Relaxed point defects in Zr21Lu6C26 (I4mm)

Each is one defect in a periodic cell, named by the atoms that it adds and removes. Nearby atoms may have rearranged, and its site needn't be the most stable one. Unless it was free, the lattice is the bulk crystal's, which may come from another functional.

One interstitial H atom (C26HLu6Zr21), relaxed in r2SCAN with the lattice free:
54
Lattice="-10.0546 0 0 0 -10.0546 0 5.0273 5.0273 7.1188" pbc="T T T"
C -6.673 -10.034 0.008
C -3.378 -10.034 0.008
H 0.002 -10.034 0.018
Zr -5.025 -8.352 0.013
Lu -8.335 -8.316 0.01
Lu -1.716 -8.316 0.01
C -6.706 -6.688 0.006
C -3.345 -6.688 0.006
C 0.002 -6.654 0.008
Zr -8.371 -5.007 0.013
Lu -5.025 -5.007 0.007
Zr -1.68 -5.007 0.013
C 0.002 -3.359 0.008
C -6.706 -3.326 0.006
C -3.345 -3.326 0.006
Lu -8.335 -1.697 0.01
Zr -5.025 -1.662 0.013
Lu -1.716 -1.697 0.01
C -5.025 -8.353 2.379
Zr -6.695 -6.676 2.375
Zr -3.356 -6.676 2.375
Zr 0.002 -6.692 2.385
C -8.372 -5.007 2.379
C -5.025 -5.007 2.381
C -1.679 -5.007 2.379
Zr -6.695 -3.338 2.375
Zr -3.356 -3.338 2.375
Zr 0.002 -3.322 2.385
C -5.025 -1.66 2.379
C -1.653 -1.634 2.406
C 1.656 -1.634 2.406
Zr -6.71 0.021 2.385
Zr -3.34 0.021 2.385
C -1.653 1.675 2.406
C 1.656 1.675 2.406
Zr 0.002 0.021 2.536
C -3.334 -6.698 4.73
C 3.338 -6.698 4.73
Lu -5.025 -5.007 4.675
C -3.334 -3.315 4.73
C 3.338 -3.315 4.73
C 0.002 0.021 4.707
C 0.002 -6.683 4.759
Zr -1.674 -5.007 4.753
Zr 1.678 -5.007 4.753
C 0.002 -3.33 4.759
Zr -5.025 -1.656 4.753
Zr -1.679 -1.66 4.774
Zr 1.683 -1.66 4.774
C -3.349 0.021 4.759
C 3.353 0.021 4.759
Zr -5.025 1.697 4.753
Zr -1.679 1.701 4.774
Zr 1.683 1.701 4.774
